Relaxed structures: P63/mmc Ti(10-10) on R-3m Sb(01-15)

7 cells of Ti(10-10) on 3 of Sb(01-15), with [1-21-1] along [31-4-1]; the film is strained by +3.3% and −3.4% in the plane and −0.3% along its normal. The learned potential PET-MAD placed the film on the substrate, for up to three pairs of terminations. DFT then relaxed up to 6 Å on each side of the interface, with the rest of the substrate held and the rest of the film rigid, and the same atoms of each slab alone.

The interface (Sb36Ti70), relaxed in r2SCAN+rVV10:
106
Lattice="-6.4945 -7.3031 0 6.4945 -7.3031 0 0 0 35.84" pbc="T T F"
Sb 0.002 -11.33 6.77
Sb -2.163 -4.027 6.77
Sb 2.167 -4.027 6.77
Sb -4.328 -5.806 7.48
Sb 0.002 -5.807 7.48
Sb 4.332 -5.807 7.48
Sb -2.17 -8.277 8.591
Sb 2.16 -8.277 8.591
Sb -0.005 -0.974 8.591
Sb -0.003 -10.05 9.332
Sb -2.168 -2.747 9.332
Sb 2.161 -2.747 9.332
Sb -4.336 -5.127 10.351
Sb -0.006 -5.127 10.351
Sb 4.323 -5.127 10.351
Sb -0.006 -14.217 11.13
Sb -2.171 -6.914 11.13
Sb 2.159 -6.914 11.13
Sb -4.232 -9.252 12.447
Sb -0.035 -9.286 12.415
Sb 4.263 -9.133 12.36
Sb 2.219 -10.962 13.107
Sb -0.062 -3.568 13.152
Sb -2.15 -11.052 13.347
Sb -2.081 -5.891 13.96
Sb 1.987 -5.919 14.117
Sb -0.085 -7.753 14.824
Sb -4.114 -7.655 14.888
Sb 0.483 -12.658 15.321
Sb 3.937 -7.487 15.737
Sb -1.087 -2.874 16.141
Sb -1.962 -10.498 16.642
Sb 1.942 -9.719 16.686
Sb 1.514 -5.059 16.886
Sb -2.108 -5.996 16.982
Sb 0.351 -0.454 17.125
Ti -0.345 -8.172 17.74
Ti -3.423 -8.502 17.787
Ti 5.005 -5.777 17.83
Ti 1.608 -12.37 17.997
Ti 2.539 -7.239 18.351
Ti -2.443 -3.635 18.485
Ti 0.506 -2.876 18.488
Ti 2.995 -4.174 19.083
Ti -0.717 -10.784 19.162
Ti 4.909 -8.425 19.213
Ti -0.043 -5.52 19.162
Ti 1.716 -9.651 19.393
Ti -2.77 -6.4 19.548
Ti -5.317 -7.428 19.578
Ti -1.753 -8.625 20.444
Ti 3.925 -6.351 20.666
Ti 0.91 -7.513 20.779
Ti 0.125 -12.708 20.937
Ti -3.76 -4.396 20.922
Ti -0.909 -3.394 20.862
Ti 2.022 -2.281 20.863
Ti 3.336 -8.998 21.581
Ti 1.507 -4.919 21.573
Ti -2.224 -11.129 21.697
Ti 0.492 -10.068 21.809
Ti -1.322 -5.992 21.778
Ti -0.364 -0.778 21.76
Ti -4.019 -7.032 21.898
Ti 1.468 -12.197 23.444
Ti -3.171 -9.067 23.444
Ti -0.388 -8.024 23.444
Ti 2.395 -6.981 23.444
Ti 5.179 -5.937 23.444
Ti -2.244 -3.851 23.444
Ti 0.54 -2.808 23.444
Ti -0.851 -10.634 24.247
Ti 1.932 -9.591 24.247
Ti 4.715 -8.548 24.247
Ti -5.49 -7.504 24.247
Ti -2.707 -6.461 24.247
Ti 0.076 -5.418 24.247
Ti 2.86 -4.374 24.247
Ti 0.068 -12.715 25.964
Ti -1.788 -8.542 25.964
Ti 0.995 -7.498 25.964
Ti 3.779 -6.455 25.964
Ti -3.643 -4.369 25.964
Ti -0.86 -3.325 25.964
Ti 1.923 -2.282 25.964
Ti -2.25 -11.152 26.745
Ti 0.533 -10.109 26.745
Ti 3.317 -9.065 26.745
Ti -4.106 -6.979 26.745
Ti -1.322 -5.936 26.745
Ti 1.461 -4.892 26.745
Ti -0.395 -0.719 26.745
Ti 1.454 -12.203 28.367
Ti -3.185 -9.073 28.367
Ti -0.402 -8.029 28.367
Ti 2.382 -6.986 28.367
Ti 5.165 -5.943 28.367
Ti -2.257 -3.856 28.367
Ti 0.526 -2.813 28.367
Ti -0.863 -10.638 29.146
Ti 1.92 -9.595 29.146
Ti 4.703 -8.551 29.146
Ti -5.502 -7.508 29.146
Ti -2.719 -6.465 29.146
Ti 0.064 -5.421 29.146
Ti 2.848 -4.378 29.146

The slab of R-3m Sb(01-15) alone (Sb36), relaxed in r2SCAN+rVV10:
36
Lattice="-6.4945 -7.3031 0 6.4945 -7.3031 0 0 0 24" pbc="T T F"
Sb 0.002 -11.33 6.933
Sb -2.163 -4.027 6.933
Sb 2.167 -4.027 6.933
Sb -4.328 -5.806 7.643
Sb 0.002 -5.807 7.643
Sb 4.332 -5.807 7.643
Sb -2.17 -8.277 8.754
Sb 2.16 -8.277 8.754
Sb -0.005 -0.974 8.754
Sb -0.003 -10.05 9.495
Sb -2.168 -2.747 9.495
Sb 2.161 -2.747 9.495
Sb -4.336 -5.127 10.514
Sb -0.006 -5.127 10.514
Sb 4.323 -5.127 10.514
Sb -0.006 -14.217 11.294
Sb -2.171 -6.914 11.294
Sb 2.159 -6.914 11.294
Sb -4.332 -9.106 12.795
Sb -0.003 -9.106 12.795
Sb 4.327 -9.106 12.795
Sb -2.167 -10.917 13.513
Sb 2.162 -10.917 13.513
Sb -0.002 -3.614 13.513
Sb -0.002 -13.28 14.5
Sb -2.167 -5.976 14.5
Sb 2.163 -5.977 14.5
Sb -4.332 -7.719 15.298
Sb -0.002 -7.719 15.298
Sb 4.327 -7.719 15.298
Sb -2.167 -10.221 16.336
Sb 2.163 -10.221 16.336
Sb -0.002 -2.918 16.336
Sb -0.002 -12 17.059
Sb -2.167 -4.697 17.059
Sb 2.163 -4.697 17.059

The strained slab of P63/mmc Ti(10-10) alone (Ti70), relaxed in r2SCAN+rVV10:
70
Lattice="-6.4945 -7.3031 0 6.4945 -7.3031 0 0 0 24" pbc="T T F"
Ti 1.573 -12.242 6.634
Ti -3.367 -9.024 6.62
Ti -0.219 -8.007 6.611
Ti 2.264 -6.907 6.634
Ti 5.164 -5.924 6.609
Ti -2.439 -3.84 6.612
Ti 0.71 -2.821 6.619
Ti -0.861 -10.592 7.432
Ti 1.919 -9.575 7.4
Ti 4.699 -8.558 7.432
Ti -5.545 -7.496 7.413
Ti -2.691 -6.474 7.405
Ti 0.034 -5.373 7.405
Ti 2.887 -4.35 7.413
Ti 0.054 -12.686 9.054
Ti -1.789 -8.537 9.077
Ti 0.977 -7.481 9.085
Ti 3.781 -6.463 9.054
Ti -3.636 -4.365 9.085
Ti -0.869 -3.309 9.077
Ti 1.917 -2.272 9.101
Ti -2.245 -11.149 9.885
Ti 0.521 -10.092 9.875
Ti 3.315 -9.058 9.875
Ti -4.114 -6.967 9.854
Ti -1.329 -5.923 9.887
Ti 1.456 -4.88 9.854
Ti -0.413 -0.698 9.885
Ti 1.456 -12.183 11.596
Ti -3.183 -9.053 11.596
Ti -0.4 -8.01 11.596
Ti 2.383 -6.967 11.596
Ti 5.167 -5.923 11.596
Ti -2.256 -3.837 11.596
Ti 0.528 -2.793 11.596
Ti -0.863 -10.62 12.399
Ti 1.92 -9.577 12.399
Ti 4.703 -8.533 12.399
Ti -5.502 -7.49 12.399
Ti -2.719 -6.447 12.399
Ti 0.064 -5.404 12.399
Ti 2.848 -4.36 12.399
Ti 0.056 -12.701 14.117
Ti -1.8 -8.527 14.117
Ti 0.984 -7.484 14.117
Ti 3.767 -6.441 14.117
Ti -3.655 -4.354 14.117
Ti -0.872 -3.311 14.117
Ti 1.911 -2.268 14.117
Ti -2.262 -11.138 14.897
Ti 0.521 -10.094 14.897
Ti 3.305 -9.051 14.897
Ti -4.117 -6.965 14.897
Ti -1.334 -5.921 14.897
Ti 1.449 -4.878 14.897
Ti -0.406 -0.705 14.897
Ti 1.442 -12.188 16.52
Ti -3.197 -9.058 16.52
Ti -0.414 -8.015 16.52
Ti 2.37 -6.972 16.52
Ti 5.153 -5.929 16.52
Ti -2.269 -3.842 16.52
Ti 0.514 -2.799 16.52
Ti -0.875 -10.624 17.298
Ti 1.908 -9.58 17.298
Ti 4.691 -8.537 17.298
Ti -5.514 -7.494 17.298
Ti -2.731 -6.45 17.298
Ti 0.052 -5.407 17.298
Ti 2.836 -4.364 17.298
